Relaxed structures from a DFT study of randomly placed interstitial O atoms in Cu (Fm-3m); 5.8 per 100 lattice sites

They can include metastable forms, forms that only their symmetry keeps from distorting, and reference structures, such as a clean host or a free molecule. Many lattices were held, and may come from another functional. Learned potentials proposed many of the starting structures, and made any amorphous part.

A periodic cell (208 Cu and 12 O atoms), relaxed in PBEsol with the lattice free:
220
Lattice="3.6356 -9.0941 9.0549 3.6149 -7.2783 -10.8606 12.7039 5.4629 0.0145" pbc="T T T"
Cu 7.185 -5.458 -9.054
Cu 10.859 -5.546 -9.09
Cu 8.878 -3.684 -9.08
Cu 16.302 -3.542 -9.054
Cu 5.356 -7.207 -9.044
O 10.836 -3.573 -8.953
Cu 12.818 -3.569 -9.039
Cu 14.511 -1.762 -9.037
Cu 16.343 -5.353 -7.413
Cu 5.387 -8.995 -7.211
Cu 8.895 -8.835 -7.208
Cu 3.59 -7.221 -7.236
Cu 7.167 -7.166 -7.197
Cu 10.877 -7.101 -7.183
Cu 9.037 -5.46 -7.192
Cu 5.364 -5.442 -7.226
Cu 12.691 -5.41 -7.194
Cu 7.202 -3.811 -7.212
Cu 14.502 -3.563 -7.212
Cu 12.714 -1.758 -7.207
Cu 14.502 0.022 -7.226
Cu 10.882 -3.632 -6.977
O 16.32 -5.474 -5.471
Cu 7.213 -9.031 -5.385
Cu 5.405 -7.23 -5.398
Cu 9.033 -7.239 -5.367
Cu 7.203 -5.454 -5.381
Cu 10.879 -5.476 -5.356
Cu 3.596 -5.44 -5.421
Cu 14.347 -5.415 -5.374
Cu 5.395 -3.648 -5.413
Cu 9.011 -3.648 -5.388
Cu 12.749 -3.57 -5.393
Cu 16.311 -3.466 -5.404
Cu 14.505 -1.757 -5.409
Cu 10.931 -1.735 -5.391
Cu 12.715 0.047 -5.407
Cu 14.506 1.811 -5.411
Cu 5.59 -10.894 -5.349
Cu 9.031 -10.931 -5.257
Cu 10.887 -9.126 -5.264
Cu 16.336 -7.443 -5.298
Cu 12.678 -7.289 -5.344
Cu 7.252 -1.822 -5.273
Cu 10.891 -3.592 -3.801
Cu 9.047 -12.75 -3.575
Cu 7.236 -10.916 -3.566
Cu 10.871 -10.943 -3.567
Cu 14.538 -10.932 -3.572
Cu 5.42 -9.081 -3.609
Cu 9.023 -9.1 -3.598
Cu 12.711 -9.129 -3.58
Cu 3.611 -7.254 -3.618
Cu 7.214 -7.28 -3.617
Cu 10.865 -7.345 -3.639
Cu 14.513 -7.296 -3.578
Cu 5.412 -5.455 -3.626
Cu 9.016 -5.478 -3.634
Cu 12.713 -5.47 -3.598
Cu 3.608 -3.666 -3.63
Cu 7.218 -3.65 -3.62
Cu 14.539 -3.611 -3.607
Cu 5.424 -1.854 -3.598
Cu 9.079 -1.777 -3.628
Cu 12.735 -1.767 -3.618
Cu 7.269 0.012 -3.587
Cu 10.915 0.049 -3.618
Cu 14.513 0.022 -3.61
Cu 12.708 1.836 -3.611
Cu 16.342 -9.132 -3.54
Cu 18.16 -7.287 -3.546
Cu 16.342 -5.462 -3.469
Cu 10.854 -5.683 -1.994
Cu 3.613 -1.844 -1.96
Cu 14.53 -12.733 -1.911
Cu 10.872 -9.112 -1.859
Cu 5.43 -7.293 -1.858
Cu 9.009 -7.33 -1.852
Cu 3.631 -5.473 -1.872
Cu 7.214 -5.481 -1.865
Cu 1.793 -3.636 -1.85
Cu 8.923 -3.629 -1.875
Cu 7.261 -1.799 -1.857
Cu 10.881 -1.674 -1.863
Cu 9.021 -14.536 -1.809
Cu 10.845 -12.756 -1.83
Cu 7.235 -12.745 -1.802
Cu 5.436 -10.93 -1.8
Cu 9.023 -10.933 -1.836
Cu 12.713 -10.912 -1.817
Cu 16.357 -10.895 -1.791
Cu 19.927 -10.869 -1.801
Cu 7.217 -9.121 -1.832
Cu 14.533 -9.088 -1.82
Cu 18.154 -9.092 -1.788
Cu 12.734 -7.318 -1.834
Cu 16.345 -7.299 -1.792
Cu 14.541 -5.495 -1.811
Cu 5.449 -3.658 -1.849
O 10.901 -3.686 -1.833
Cu 12.868 -3.635 -1.839
Cu 16.329 -3.643 -1.811
Cu 14.524 -1.799 -1.83
Cu 5.439 0.001 -1.824
Cu 9.067 0.03 -1.826
Cu 12.716 0.038 -1.837
Cu 10.908 1.847 -1.812
Cu 12.693 3.641 -1.806
Cu 10.854 -10.908 -0.192
Cu 3.641 -7.293 -0.163
Cu 9.023 -9.15 -0.066
Cu 10.873 -7.439 -0.066
Cu 7.218 -7.325 -0.082
Cu 5.468 -5.488 -0.067
Cu 8.91 -5.489 -0.073
Cu 3.633 -3.784 -0.107
Cu 7.262 -3.646 -0.053
Cu 5.581 -1.802 -0.075
Cu 12.688 -1.782 -0.079
Cu 7.255 0.03 -0.058
Cu 10.887 0.043 -0.127
Cu 14.51 0.028 -0.081
Cu 7.225 -14.531 0.002
Cu 9.027 -12.746 -0.02
Cu 7.222 -10.945 -0.035
Cu 14.555 -10.702 0.005
Cu 5.436 -9.136 -0.04
Cu 12.72 -9.072 -0.024
Cu 16.373 -9.057 0.007
Cu 14.563 -7.306 0.003
Cu 18.14 -7.278 0.003
Cu 12.868 -5.524 0.003
Cu 16.345 -5.492 -0.01
O 10.895 -5.444 0.035
Cu 14.541 -3.684 -0.027
Cu 1.638 -1.771 -0.025
O 3.61 -1.803 0.024
Cu 9.052 -1.79 -0.041
Cu 3.601 0.178 -0.003
Cu 5.44 1.831 -0.038
Cu 9.088 1.851 -0.032
Cu 12.697 1.855 -0.031
Cu 10.906 3.676 -0.017
Cu 10.876 -3.443 0.139
Cu 8.999 -7.347 1.607
Cu 5.453 -3.675 1.633
Cu 14.346 -1.856 1.592
Cu 7.27 -1.815 1.65
Cu 1.814 -3.566 1.743
Cu 12.853 0.071 1.734
Cu 7.211 -12.766 1.81
Cu 5.449 -10.962 1.797
Cu 8.902 -10.97 1.783
O 10.905 -10.925 1.782
Cu 7.219 -9.164 1.777
Cu 14.574 -9.033 1.843
Cu 10.941 -8.948 1.83
O 3.639 -7.285 1.835
Cu 5.605 -7.305 1.769
Cu 12.773 -7.289 1.829
Cu 16.361 -7.27 1.825
Cu 7.274 -5.478 1.775
Cu 14.55 -5.496 1.823
Cu 3.598 -5.319 1.762
Cu 16.37 -3.805 1.796
Cu 9.073 -3.671 1.807
Cu 12.73 -3.69 1.831
Cu 8.935 0.044 1.775
Cu 5.426 0.074 1.784
Cu 10.893 2.009 1.795
Cu 12.874 -10.836 1.883
Cu 10.899 -1.939 1.888
O 10.889 0.027 1.899
Cu 10.955 -5.487 1.987
Cu 3.549 -1.673 1.963
Cu 7.209 -10.97 3.64
Cu 5.461 -9.172 3.643
O 9.114 -7.372 3.566
Cu 16.366 -5.488 3.647
Cu 3.476 -3.562 3.607
O 5.449 -3.579 3.613
O 7.29 -1.808 3.606
O 14.499 -1.801 3.603
Cu 14.518 0.157 3.648
Cu 9.009 -9.312 3.653
Cu 12.762 -9.067 3.676
Cu 7.129 -7.323 3.679
Cu 11.095 -7.267 3.709
Cu 14.557 -7.255 3.652
Cu 5.479 -5.563 3.681
Cu 12.765 -5.466 3.686
Cu 9.152 -5.401 3.692
Cu 7.443 -3.83 3.676
Cu 14.552 -3.796 3.673
Cu 10.922 -3.704 3.709
Cu 9.25 -1.885 3.738
Cu 12.546 -1.878 3.72
Cu 3.81 -7.331 3.851
Cu 10.871 -0.002 3.865
Cu 5.429 -10.935 5.431
Cu 7.238 -9.114 5.463
Cu 5.479 -7.297 5.535
Cu 12.759 -7.267 5.491
Cu 3.642 -5.459 5.509
Cu 7.273 -5.478 5.528
Cu 10.938 -5.467 5.507
Cu 14.547 -5.474 5.48
Cu 9.113 -3.686 5.54
Cu 12.729 -3.676 5.51
Cu 16.358 -3.693 5.502
Cu 9.073 -7.268 5.588
Cu 10.901 -1.875 5.557
Cu 14.549 -1.853 5.619
Cu 5.432 -9.094 7.249
Cu 10.916 -7.271 7.248
Cu 3.644 -7.285 7.272
Cu 7.248 -7.271 7.263
Cu 9.082 -5.457 7.284
Cu 12.749 -5.452 7.267
Cu 14.539 -3.653 7.285

A periodic cell (208 Cu and 12 O atoms), relaxed in PBEsol with the lattice free:
220
Lattice="3.6603 -7.2423 -10.913 -10.888 3.6235 -7.2461 7.2852 10.8782 -3.6591" pbc="T T T"
Cu -1.926 3.642 -19.954
Cu 0.103 5.569 -20.019
Cu -3.6 -0.029 -18.351
Cu -5.395 -1.853 -18.223
Cu -1.767 1.8 -18.183
Cu 1.878 5.48 -18.218
Cu 0.063 7.222 -18.175
Cu -3.608 3.628 -18.149
Cu 0.001 3.655 -18.059
Cu -1.785 5.441 -18.139
Cu 1.893 3.662 -16.556
Cu 5.488 3.844 -16.61
Cu -5.387 -3.642 -16.383
Cu -3.603 -1.97 -16.394
Cu -7.086 -1.869 -16.353
Cu -5.505 0.021 -16.363
O -3.521 0.003 -16.384
Cu -1.564 -0.016 -16.372
Cu 0.069 1.82 -16.382
Cu 3.523 1.765 -16.447
Cu -1.787 3.646 -16.36
Cu 0.041 5.47 -16.354
Cu 3.657 5.521 -16.43
Cu 1.869 7.254 -16.378
Cu 0.063 8.908 -16.351
Cu -3.601 1.98 -16.337
Cu -3.585 5.424 -16.343
Cu -1.773 7.213 -16.33
Cu -3.598 -3.616 -14.564
Cu 0.034 -3.605 -14.596
Cu -1.776 -1.842 -14.574
Cu 1.865 -1.816 -14.58
Cu -7.152 0.035 -14.626
Cu 0.061 -0.019 -14.552
Cu 1.866 1.644 -14.56
O 1.83 3.625 -14.555
Cu 7.483 3.597 -14.633
Cu 5.436 5.651 -14.568
Cu -5.404 -1.85 -14.527
Cu 3.643 -0.06 -14.528
Cu -1.776 1.829 -14.548
Cu -5.386 1.891 -14.516
Cu -3.574 3.655 -14.518
Cu -0.136 3.656 -14.549
Cu 3.69 3.674 -14.531
O 5.549 3.651 -14.545
Cu -5.37 5.427 -14.536
Cu -1.786 5.457 -14.527
Cu 1.85 5.62 -14.521
Cu -3.556 7.21 -14.549
Cu 0.018 7.248 -14.508
Cu 3.619 7.282 -14.523
Cu -1.75 9.048 -14.55
Cu 1.834 9.026 -14.513
Cu -3.617 0.015 -14.414
Cu 5.445 1.623 -14.348
Cu 1.858 -3.622 -12.902
Cu -1.753 -0.012 -12.882
Cu 0.038 -5.401 -12.818
Cu -1.797 -3.604 -12.781
Cu 0.043 -1.832 -12.801
Cu 1.899 -0.003 -12.771
Cu 0.037 1.852 -12.755
O 9.101 5.452 -12.779
Cu -1.731 10.898 -12.753
Cu -3.623 -1.845 -12.731
Cu 3.688 -1.822 -12.74
Cu 7.275 -1.819 -12.731
O -7.26 0.036 -12.666
Cu -5.287 0.011 -12.702
Cu 5.475 -0.044 -12.668
Cu 3.657 1.787 -12.665
Cu 7.286 1.804 -12.688
Cu -3.607 1.866 -12.705
Cu -7.198 2.019 -12.688
Cu 9.11 3.47 -12.737
Cu -5.38 3.68 -12.699
Cu -1.797 3.652 -12.721
Cu -3.571 5.429 -12.712
Cu 0.021 5.445 -12.704
Cu 7.132 5.476 -12.65
Cu -5.395 7.076 -12.685
Cu -1.764 7.219 -12.718
Cu 1.824 7.263 -12.673
Cu 5.406 7.27 -12.662
Cu -3.407 9.041 -12.738
Cu 0.031 9.038 -12.695
Cu 3.6 9.047 -12.664
Cu 3.64 5.484 -12.649
Cu 1.846 3.644 -12.547
Cu 5.459 3.628 -12.526
Cu 1.911 -5.601 -11.147
Cu 0.186 0.009 -11.121
Cu -3.516 10.928 -11.093
Cu 3.813 -3.64 -10.974
Cu 1.926 -1.662 -10.952
Cu -1.744 12.721 -10.965
Cu -0.106 -3.576 -10.923
O 1.844 -3.608 -10.882
Cu -1.879 -1.944 -10.902
Cu 5.483 -1.798 -10.924
O -1.817 0.023 -10.897
Cu 3.708 0.018 -10.9
Cu -9.035 1.839 -10.897
Cu 1.868 1.818 -10.897
Cu 5.486 1.797 -10.888
Cu -5.415 1.874 -10.864
Cu -1.827 1.986 -10.903
Cu 0.014 3.646 -10.901
Cu 3.65 3.61 -10.863
Cu 7.305 3.599 -10.874
Cu -7.23 3.655 -10.869
Cu -3.618 3.662 -10.888
Cu -5.407 5.417 -10.867
Cu -1.789 5.42 -10.905
Cu 1.813 5.455 -10.887
Cu 5.457 5.451 -10.851
Cu -3.573 7.192 -10.907
Cu 0.012 7.224 -10.906
Cu 3.623 7.273 -10.872
Cu 7.241 7.274 -10.87
Cu -1.746 9.033 -10.91
Cu 1.804 9.063 -10.89
Cu 0.046 10.898 -10.942
Cu -3.788 -0.007 -10.815
Cu 9.113 5.394 -10.796
Cu -7.196 -0.004 -10.707
Cu -5.448 9.002 -10.724
Cu 3.635 5.436 -9.209
Cu 3.714 -1.754 -9.07
O 0.017 0.019 -9.106
Cu 2.002 0.027 -9.063
Cu 5.488 0.039 -9.095
Cu -7.221 1.85 -9.073
Cu 3.689 1.815 -9.093
Cu 0.003 1.982 -9.057
Cu -9.045 3.623 -9.117
Cu -5.417 3.646 -9.071
Cu 1.832 3.617 -9.096
Cu 5.498 3.584 -9.111
Cu -1.829 3.659 -9.065
Cu -7.236 5.396 -9.088
Cu -3.598 5.429 -9.078
Cu -0.009 5.411 -9.106
Cu 7.332 5.412 -9.126
Cu -5.418 7.187 -9.065
Cu -1.773 7.196 -9.105
Cu 1.787 7.241 -9.124
Cu 5.491 7.283 -9.114
Cu 8.952 7.281 -9.13
Cu -3.582 8.853 -9.084
Cu 0.002 9.046 -9.131
Cu 3.633 9.104 -9.127
O -3.607 10.822 -9.132
Cu -1.628 10.906 -9.149
Cu 1.805 10.923 -9.128
Cu 0.041 12.739 -9.146
Cu -0.084 -1.923 -8.983
Cu -5.439 0.007 -9.006
Cu -3.659 1.863 -9.043
Cu 1.827 -3.408 -8.86
Cu -2.014 0.012 -8.859
Cu 5.658 5.424 -7.471
Cu 1.797 9.077 -7.459
Cu 3.662 7.397 -7.386
Cu 5.498 9.101 -7.367
Cu 0.015 10.924 -7.35
Cu 3.666 10.912 -7.367
Cu 3.693 0.068 -7.257
Cu -5.44 1.847 -7.262
Cu 3.655 3.464 -7.29
Cu -10.841 3.586 -7.314
Cu -7.234 3.62 -7.304
Cu -3.617 3.643 -7.26
Cu -5.415 5.412 -7.278
Cu -1.797 5.411 -7.267
Cu 1.654 5.411 -7.295
Cu -3.581 7.199 -7.276
Cu -0.03 7.221 -7.314
Cu 7.33 7.283 -7.308
Cu -1.805 9.034 -7.322
Cu -1.868 -1.807 -7.19
Cu 1.847 -1.712 -7.197
Cu -3.704 0.029 -7.191
Cu 1.825 1.825 -7.249
Cu -1.844 1.865 -7.227
Cu -0.018 3.615 -7.245
O 3.632 5.446 -7.203
Cu -0.009 0.048 -7.106
Cu 7.338 9.102 -5.552
Cu 5.515 10.848 -5.592
Cu -1.834 0.035 -5.453
Cu -3.638 1.843 -5.459
Cu -5.423 3.63 -5.482
Cu -3.588 5.4 -5.467
Cu -0.029 5.395 -5.453
O 5.497 5.438 -5.452
Cu -1.822 7.199 -5.476
Cu 5.521 7.4 -5.517
O 1.834 9.079 -5.451
Cu 3.796 9.065 -5.543
Cu 0.004 -1.775 -5.434
Cu 1.839 0.048 -5.428
Cu 0.001 1.841 -5.437
Cu 3.647 1.799 -5.429
Cu -1.811 3.62 -5.442
Cu 1.795 3.58 -5.428
Cu 1.747 7.099 -5.424
Cu 3.481 5.377 -5.211
Cu 0.03 0.013 -3.686
Cu -1.803 1.803 -3.675
Cu -5.446 1.888 -3.712
Cu 0.01 3.611 -3.65
Cu 5.5 9.048 -3.676
Cu 1.835 1.81 -3.644
Cu 3.631 3.555 -3.585
Cu 1.768 5.403 -3.576
Cu 3.639 7.247 -3.602
Cu 0.054 1.781 -1.902
Cu 1.818 3.602 -1.852

A periodic cell (208 Cu and 12 O atoms), relaxed in PBEsol with the lattice free:
220
Lattice="-0.0271 7.2653 10.8677 0.0113 -10.8967 7.2442 14.5867 -0.027 -0.0179" pbc="T T T"
Cu 3.662 0.001 0.015
Cu 7.264 -0.017 -0.004
Cu 0.005 0.023 0.144
Cu 0.035 -1.871 1.697
Cu 7.288 -1.871 1.78
Cu 3.654 -1.816 1.754
Cu 1.846 0.025 1.784
Cu 5.456 -0.002 1.772
Cu 9.123 -0.033 1.775
Cu 12.758 -0.005 1.802
Cu 10.928 -1.865 1.911
Cu 3.665 -3.679 3.439
Cu 5.464 -1.829 3.442
Cu 1.971 -1.806 3.534
Cu 1.846 -5.46 3.628
Cu 12.731 -5.465 3.644
Cu 9.127 -5.442 3.605
Cu 14.58 -3.829 3.597
Cu 7.332 -3.671 3.572
Cu 10.924 -3.684 3.618
Cu 9.146 -1.879 3.599
Cu 12.623 -1.862 3.627
Cu 7.343 -0.185 3.566
Cu 3.608 0.035 3.578
Cu 10.955 -0.032 3.609
Cu 0.008 0.178 3.612
Cu 9.26 1.75 3.566
Cu 1.837 1.841 3.606
Cu 5.296 1.809 3.576
Cu 12.758 1.781 3.614
O 0.01 -1.798 3.691
O 7.27 1.779 3.654
Cu 9.13 -7.258 5.445
Cu 12.737 -7.245 5.446
Cu 3.666 -5.579 5.45
Cu 7.359 -5.485 5.448
Cu 10.91 -5.454 5.423
Cu 14.578 -5.486 5.445
Cu 5.665 -3.831 5.413
Cu 9.135 -3.664 5.431
O 3.642 -3.582 5.408
Cu 12.744 -3.646 5.43
Cu 7.47 -1.851 5.442
O 5.49 -1.819 5.415
Cu 10.934 -1.845 5.441
Cu 9.175 -0.059 5.426
Cu 12.765 -0.016 5.429
Cu -0.001 1.843 5.445
Cu 3.58 1.833 5.449
Cu 10.973 1.751 5.403
Cu 1.825 3.611 5.434
Cu 5.301 3.627 5.44
O 7.268 3.597 5.444
Cu 12.779 3.558 5.41
Cu 1.842 -7.228 5.468
Cu 5.494 -7.249 5.451
Cu 1.671 -3.662 5.478
Cu 3.442 -1.588 5.489
Cu 1.759 0.084 5.456
Cu 5.348 0.139 5.48
Cu 14.574 -1.82 5.642
Cu 7.288 1.583 5.656
Cu 12.738 -5.46 7.08
Cu 10.946 -10.765 7.238
Cu 1.847 -9.064 7.24
Cu 5.456 -9.076 7.247
Cu 9.125 -9.075 7.238
Cu 12.779 -9.082 7.22
Cu 10.93 -7.274 7.243
Cu 9.121 -5.455 7.226
Cu 10.921 -3.621 7.217
Cu 12.728 -1.808 7.236
Cu 10.964 -0.037 7.226
Cu 12.78 1.766 7.218
Cu 11.081 3.549 7.197
Cu 0.01 3.599 7.232
O 9.097 3.611 7.248
Cu 3.661 -7.264 7.254
Cu 0.02 -7.243 7.266
Cu 7.303 -7.24 7.252
Cu 1.838 -5.47 7.259
Cu 5.491 -5.47 7.263
Cu 14.572 -3.673 7.271
Cu 7.328 -3.636 7.261
Cu 1.797 -1.788 7.326
Cu 9.138 -1.827 7.26
Cu 7.287 -0.081 7.339
Cu -0.01 0.055 7.277
Cu 3.581 0.05 7.314
Cu 9.152 1.621 7.276
Cu 1.803 1.838 7.265
Cu 5.391 1.791 7.322
Cu 3.617 3.605 7.273
Cu 3.633 -3.655 7.391
Cu 5.456 -1.808 7.399
Cu 7.063 3.624 7.451
Cu 10.963 5.413 8.835
Cu 7.298 -9.083 8.901
Cu 0.037 -9.06 9.041
Cu 3.641 -9.072 9.013
Cu 10.956 -9.102 9.028
Cu 12.793 -7.445 9.039
Cu 1.85 -7.29 9.036
Cu 5.439 -7.253 9.012
Cu 9.139 -7.271 9.02
O 12.762 -5.456 9.044
Cu 7.304 -5.402 8.993
Cu 10.784 -5.431 9.022
Cu 9.117 -3.608 9.03
Cu 12.732 -3.491 9.024
Cu 10.908 -1.797 9.038
Cu 14.571 -1.809 9.01
Cu 12.76 0.015 9.017
Cu 10.949 1.75 9.036
Cu 0.002 1.829 9.05
Cu 12.776 3.553 9.019
Cu 0.012 5.269 9.033
Cu 0.164 -5.48 9.068
Cu 3.646 -5.471 9.051
Cu 5.471 -3.656 9.052
Cu 1.826 -3.648 9.062
Cu 3.642 -1.804 9.063
Cu 7.293 -1.846 9.073
Cu 1.799 0.042 9.062
Cu 5.435 -0.002 9.079
Cu 9.113 -0.038 9.069
Cu 3.61 1.813 9.09
Cu 7.243 1.759 9.083
Cu 1.835 3.602 9.07
Cu 5.379 3.614 9.136
Cu 3.633 5.412 9.091
Cu 7.2 5.447 9.104
Cu 9.055 3.564 9.205
Cu 7.275 -7.097 10.659
Cu 1.811 -1.798 10.692
Cu 12.748 -1.768 10.695
Cu 3.625 -7.265 10.837
Cu 10.988 -7.301 10.8
Cu 1.852 -5.503 10.842
Cu 5.423 -5.438 10.823
Cu 9.127 -5.406 10.821
Cu 0.019 -3.654 10.827
Cu 3.648 -3.653 10.828
Cu 7.278 -3.654 10.808
Cu 10.914 -3.625 10.848
Cu 5.465 -1.831 10.8
Cu 9.09 -1.82 10.815
Cu 3.637 0.009 10.845
Cu 7.269 -0.001 10.83
Cu 10.911 0.014 10.845
Cu -0.008 0.055 10.827
Cu 1.818 1.825 10.85
Cu 12.767 1.784 10.824
O 10.906 5.405 10.794
Cu 0.036 -7.311 10.864
Cu 5.439 1.792 10.858
Cu 9.076 1.757 10.866
Cu 10.935 3.418 10.86
Cu 0.007 3.584 10.859
Cu 3.617 3.615 10.886
Cu 7.233 3.586 10.864
Cu 1.826 5.424 10.866
Cu 5.432 5.439 10.883
Cu 8.923 5.438 10.861
Cu 12.886 5.374 10.851
Cu 12.786 -5.541 10.996
Cu 9.298 -7.265 12.474
Cu 7.263 -1.833 12.466
Cu 10.935 -5.453 12.648
Cu 7.255 -5.326 12.619
Cu 1.855 -3.841 12.636
Cu 12.782 -3.829 12.647
Cu 5.439 -3.663 12.643
Cu 9.089 -3.631 12.636
Cu 3.828 -1.816 12.609
Cu 10.742 -1.785 12.619
Cu 5.472 0.012 12.638
Cu 3.657 1.797 12.64
Cu 7.271 1.811 12.64
Cu 1.811 3.591 12.645
Cu 5.462 3.599 12.628
Cu 9.084 3.589 12.648
Cu 0.044 -5.538 12.651
Cu 3.649 -5.485 12.66
O 12.724 -1.862 12.69
Cu -0.001 -1.778 12.675
O 1.858 -1.848 12.72
Cu 9.069 0.013 12.655
Cu 1.817 0.168 12.652
Cu 12.735 0.167 12.666
Cu -0.013 1.826 12.66
Cu 10.885 1.788 12.688
Cu 12.738 3.551 12.673
Cu 0.044 -3.746 14.328
Cu 12.792 -5.521 14.435
Cu 10.922 -3.625 14.438
O 7.274 -1.822 14.423
Cu 5.467 1.794 14.439
Cu 1.864 -5.513 14.5
Cu 5.385 -5.458 14.517
Cu 9.093 -5.308 14.473
Cu 7.199 -3.791 14.536
Cu 3.644 -3.664 14.483
Cu 5.302 -1.815 14.538
Cu 9.237 -1.81 14.519
Cu 3.653 0.027 14.477
Cu 10.89 0.03 14.492
Cu -0.019 0.083 14.514
Cu 7.287 0.151 14.485
Cu 1.853 -1.764 14.689
Cu 12.698 -1.741 14.654
Cu 1.988 -3.66 16.322
O -0.003 -3.628 16.276
Cu 5.41 -3.643 16.338
Cu 9.082 -3.628 16.306
Cu 12.603 -3.62 16.267
Cu 10.894 -1.784 16.326
Cu 14.566 -1.651 16.305
Cu 3.65 -1.787 16.354
Cu 7.254 -1.804 16.452
